Relaxed crystal structures

La3TeI7 (P3m1), relaxed in optB86b-vdW:
{"group": "P3m1", "cell": {"a": 9.115, "c": 6.92}, "sites": [["La", "3d", 0.1622, 0.8378, 0], ["Te", "1a", 0, 0, 0.2541], ["I", "1b", "1/3", "2/3", 0.7257], ["I", "3d", 0.4993, 0.5007, 0.2495], ["I", "3d", 0.8332, 0.1668, 0.7364]]}

LaBiTe3 (R3m), relaxed in optB86b-vdW:
{"group": "R3m", "cell": {"a": 4.49, "c": 31.346}, "sites": [["La", "3a", 0, 0, 0.5994], ["Bi", "3a", 0, 0, 0.3993], ["Te", "3a", 0, 0, -0.0022], ["Te", "3a", 0, 0, 0.7854], ["Te", "3a", 0, 0, 0.2105]]}

LaSbTe3 (R3m), relaxed in optB86b-vdW:
{"group": "R3m", "cell": {"a": 4.429, "c": 31.161}, "sites": [["La", "3a", 0, 0, 0.6003], ["Sb", "3a", 0, 0, 0.4001], ["Te", "3a", 0, 0, -0.0001], ["Te", "3a", 0, 0, 0.7852], ["Te", "3a", 0, 0, 0.2096]]}

PbLa2Te4 (I-42d), relaxed in optB86b-vdW:
{"group": "I-42d", "cell": {"a": 9.67, "c": 9.702}, "sites": [["Pb", "4a", 0, 0, 0], ["La", "8d", 0.3684, 0.25, 0.125], ["Te", "16e", 0.0755, 0.3266, 0.947]]}

LaBi2Te4I (R3m), relaxed in optB86b-vdW:
{"group": "R3m", "cell": {"a": 4.448, "c": 52.05}, "sites": [["Te", "3a", 0, 0, 0], ["La", "3a", 0, 0, 0.3669], ["Te", "3a", 0, 0, 0.7403], ["Bi", "3a", 0, 0, 0.1144], ["Te", "3a", 0, 0, 0.4799], ["I", "3a", 0, 0, 0.8703], ["Bi", "3a", 0, 0, 0.244], ["Te", "3a", 0, 0, 0.6096]]}

LaBi2Te4I (R3m), relaxed in optB86b-vdW:
{"group": "R3m", "cell": {"a": 4.44, "c": 52.952}, "sites": [["Te", "3a", 0, 0, 0], ["La", "3a", 0, 0, 0.3663], ["Te", "3a", 0, 0, 0.7392], ["Bi", "3a", 0, 0, 0.1124], ["Te", "3a", 0, 0, 0.4775], ["I", "3a", 0, 0, 0.2031], ["Bi", "3a", 0, 0, 0.9092], ["Te", "3a", 0, 0, 0.6077]]}

LaSb3Te6 (R3m), relaxed in optB86b-vdW:
{"group": "R3m", "cell": {"a": 4.37, "c": 61.504}, "sites": [["Te", "3a", 0, 0, 0], ["La", "3a", 0, 0, 0.696], ["Te", "3a", 0, 0, 0.3971], ["Sb", "3a", 0, 0, 0.0975], ["Te", "3a", 0, 0, 0.7911], ["Te", "3a", 0, 0, 0.5009], ["Sb", "3a", 0, 0, 0.1955], ["Te", "3a", 0, 0, 0.8932], ["Sb", "3a", 0, 0, 0.5925], ["Te", "3a", 0, 0, 0.2862]]}

La3Sb5Te12 (R3m), relaxed in optB86b-vdW:
{"group": "R3m", "cell": {"a": 4.399, "c": 123.801}, "sites": [["Te", "3a", 0, 0, 0], ["La", "3a", 0, 0, 0.3479], ["Te", "3a", 0, 0, 0.6981], ["Sb", "3a", 0, 0, 0.0482], ["Te", "3a", 0, 0, 0.3947], ["Te", "3a", 0, 0, 0.7512], ["La", "3a", 0, 0, 0.0991], ["Te", "3a", 0, 0, 0.4493], ["Sb", "3a", 0, 0, 0.7995], ["Te", "3a", 0, 0, 0.1459], ["Te", "3a", 0, 0, 0.5024], ["La", "3a", 0, 0, 0.8503], ["Te", "3a", 0, 0, 0.2005], ["Sb", "3a", 0, 0, 0.5507], ["Te", "3a", 0, 0, 0.8973], ["Te", "3a", 0, 0, 0.2517], ["Sb", "3a", 0, 0, 0.5988], ["Te", "3a", 0, 0, 0.9474], ["Sb", "3a", 0, 0, 0.297], ["Te", "3a", 0, 0, 0.6436]]}

LaBi2Te4I (P63mc), relaxed in optB86b-vdW:
{"group": "P6_3mc", "cell": {"a": 4.441, "c": 35.011}, "sites": [["I", "2a", 0, 0, 0], ["Bi", "2b", "1/3", "2/3", 0.06], ["Te", "2b", "1/3", "2/3", 0.6081], ["Te", "2a", 0, 0, 0.1933], ["La", "2b", "1/3", "2/3", 0.2433], ["Te", "2b", "1/3", "2/3", 0.803], ["Bi", "2a", 0, 0, 0.3635], ["Te", "2b", "1/3", "2/3", 0.4116]]}

LaBi2Te4I (P3m1), relaxed in optB86b-vdW:
{"group": "P3m1", "cell": {"a": 4.453, "c": 17.461}, "sites": [["Te", "1a", 0, 0, 0], ["La", "1b", "1/3", "2/3", 0.099], ["Te", "1c", "2/3", "1/3", 0.2188], ["Bi", "1a", 0, 0, 0.3397], ["Te", "1b", "1/3", "2/3", 0.4357], ["I", "1c", "2/3", "1/3", 0.6065], ["Bi", "1a", 0, 0, 0.7263], ["Te", "1b", "1/3", "2/3", 0.8225]]}
